Relaxed surfaces of Sn3GeTe4 (R3m)

Miller indices refer to the conventional cell with roughly a = 8.9 Å, c = 11.4 Å. A slab's termination, or an adsorbate's site, needn't be the most stable one. Unless it was free, the lattice is the bulk crystal's, which may come from another functional.

A (10-11) slab (2 Ge, 6 Sn and 8 Te atoms), relaxed in r2SCAN+rVV10 with the first 8 atoms held:
16
Lattice="6.2963 0 0 -0.1198 6.2951 0 0 0 23.799" pbc="T T F"
Ge 2.078 4.139 10.144
Sn 5.138 1.137 10.282
Te 1.906 1.318 10.365
Te 4.895 4.364 10.365
Sn 1.934 1.196 13.434
Sn 5.018 4.339 13.434
Te 4.978 1.293 13.53
Te 1.787 4.425 13.613
Te 5.026 1.246 7.248
Sn 2.043 1.073 7.406
Sn 5.143 4.232 7.406
Te 1.841 4.372 7.38
Ge 2.05 4.166 16.353
Sn 5.158 1.117 16.501
Te 1.867 1.383 16.465
Te 4.829 4.402 16.465

A (11-20) slab (3 Ge, 9 Sn and 12 Te atoms), relaxed in r2SCAN+rVV10 with the first 12 atoms held:
24
Lattice="6.2963 0 0 0.2396 8.9854 0 0 0 27.5022" pbc="T T F"
Sn 1.159 3.754 11.543
Te 4.39 3.941 11.475
Sn 1.278 8.246 11.55
Te 4.51 8.433 11.617
Ge 4.099 1.307 13.751
Te 1.281 1.622 13.751
Sn 4.362 6.003 13.751
Te 1.318 6.14 13.751
Te 4.51 8.433 15.885
Sn 1.159 3.754 15.959
Te 4.39 3.941 16.027
Sn 1.278 8.246 15.953
Te 4.411 4.06 7.296
Sn 1.047 3.913 7.393
Te 1.252 1.679 9.311
Te 1.412 6.1 9.313
Sn 4.25 1.81 9.355
Ge 4.196 5.828 9.373
Sn 4.25 1.81 18.147
Ge 4.196 5.828 18.129
Te 1.252 1.679 18.191
Te 1.412 6.1 18.189
Sn 1.047 3.913 20.109
Te 4.411 4.06 20.206

A (10-11) slab (2 Ge, 6 Sn and 8 Te atoms), relaxed in r2SCAN+rVV10 with the first 8 atoms held:
16
Lattice="6.2963 0 0 -0.1198 6.2951 0 0 0 24.0429" pbc="T T F"
Sn 1.934 1.196 10.43
Sn 5.018 4.339 10.43
Te 4.978 1.293 10.526
Te 1.787 4.425 10.609
Ge 1.958 4.257 13.434
Sn 5.018 1.254 13.572
Te 1.787 1.435 13.655
Te 4.776 4.482 13.655
Te 1.827 1.444 7.43
Te 4.767 4.441 7.43
Sn 5.093 1.18 7.546
Ge 2.025 4.191 7.749
Te 1.69 4.519 16.394
Sn 1.928 1.165 16.615
Te 4.92 1.35 16.612
Sn 5.049 4.345 16.615

A (21-31) slab (4 Ge, 12 Sn and 16 Te atoms), relaxed in r2SCAN+rVV10 with the first 16 atoms held:
32
Lattice="6.2963 0 0 0.3594 14.1811 0 0 0 26.8467" pbc="T T F"
Sn 1.159 2.883 11.325
Te 4.39 3.082 11.319
Sn 4.482 9.976 11.329
Te 1.438 10.106 11.371
Sn 1.278 7.151 12.728
Ge 4.458 14.052 12.663
Te 1.281 0.17 12.761
Te 4.51 7.308 12.85
Sn 4.362 4.335 14.123
Sn 1.398 11.423 14.119
Te 4.629 11.622 14.113
Te 1.318 4.465 14.165
Sn 1.159 1.51 15.522
Ge 4.338 8.411 15.457
Te 4.39 1.666 15.644
Te 1.521 8.71 15.555
Te 4.416 4.514 7.341
Sn 1.051 4.334 7.405
Te 1.256 1.628 8.551
Sn 4.249 1.75 8.646
Ge 4.188 5.509 9.868
Te 1.406 5.781 9.921
Te 4.656 13.027 10.12
Sn 1.308 12.89 10.185
Sn 1.122 5.918 16.757
Te 4.488 5.966 16.791
Te 1.619 13.03 16.989
Sn 4.594 13.191 17.068
Ge 4.144 2.844 18.19
Te 1.367 3.035 18.276
Sn 1.038 0.41 19.496
Te 4.393 0.515 19.653

A (10-14) slab (8 Ge, 24 Sn and 32 Te atoms), relaxed in r2SCAN+rVV10 with the first 24 atoms held:
64
Lattice="10.8361 0 0 0 17.6383 0 0 0 24.7219" pbc="T T F"
Sn 6.123 2.208 11.058
Sn 6.123 6.611 11.058
Sn 6.123 11.027 11.058
Sn 6.123 15.43 11.058
Te 0.814 2.134 11.231
Te 0.814 6.685 11.231
Te 0.814 10.953 11.231
Te 0.814 15.504 11.231
Ge 2.451 0 12.128
Ge 2.451 8.819 12.128
Sn 2.54 4.41 12.361
Sn 2.54 13.229 12.361
Te 8.013 0 12.524
Te 8.013 8.819 12.524
Te 7.946 4.41 12.578
Te 7.946 13.229 12.578
Sn 9.782 2.202 13.668
Sn 9.782 6.618 13.668
Sn 9.782 11.021 13.668
Sn 9.782 15.437 13.668
Te 4.472 2.276 13.841
Te 4.472 6.544 13.841
Te 4.472 11.095 13.841
Te 4.472 15.363 13.841
Te 0.56 8.872 7.283
Te 0.56 17.585 7.283
Te 0.397 4.41 7.46
Te 0.376 13.229 7.482
Sn 6.252 4.41 7.567
Sn 2.093 2.179 8.491
Sn 2.093 6.64 8.491
Sn 2.129 11.08 8.488
Sn 2.129 15.377 8.488
Te 7.961 2.292 8.686
Te 7.961 6.527 8.686
Te 7.89 11.173 8.663
Te 7.89 15.284 8.663
Ge 9.594 4.41 9.614
Sn 9.682 9.058 9.609
Ge 9.467 13.229 9.614
Sn 9.682 17.399 9.609
Te 4.422 4.41 9.875
Te 4.334 0.009 10.037
Te 4.334 8.81 10.037
Te 4.371 13.229 10.023
Ge 6.159 4.41 14.71
Ge 6.127 13.229 14.708
Sn 6.4 0.149 15.036
Sn 6.4 8.671 15.036
Te 0.964 4.41 15.103
Te 0.992 8.843 15.072
Te 0.992 17.614 15.072
Te 0.985 13.229 15.27
Sn 2.66 2.233 16.157
Sn 2.66 6.586 16.157
Sn 2.737 10.991 16.195
Sn 2.737 15.467 16.195
Te 8.369 1.993 16.392
Te 8.369 6.826 16.392
Te 8.289 11.035 16.429
Te 8.289 15.423 16.429
Ge 9.891 8.895 17.216
Ge 9.891 17.563 17.216
Sn 9.906 13.229 17.536
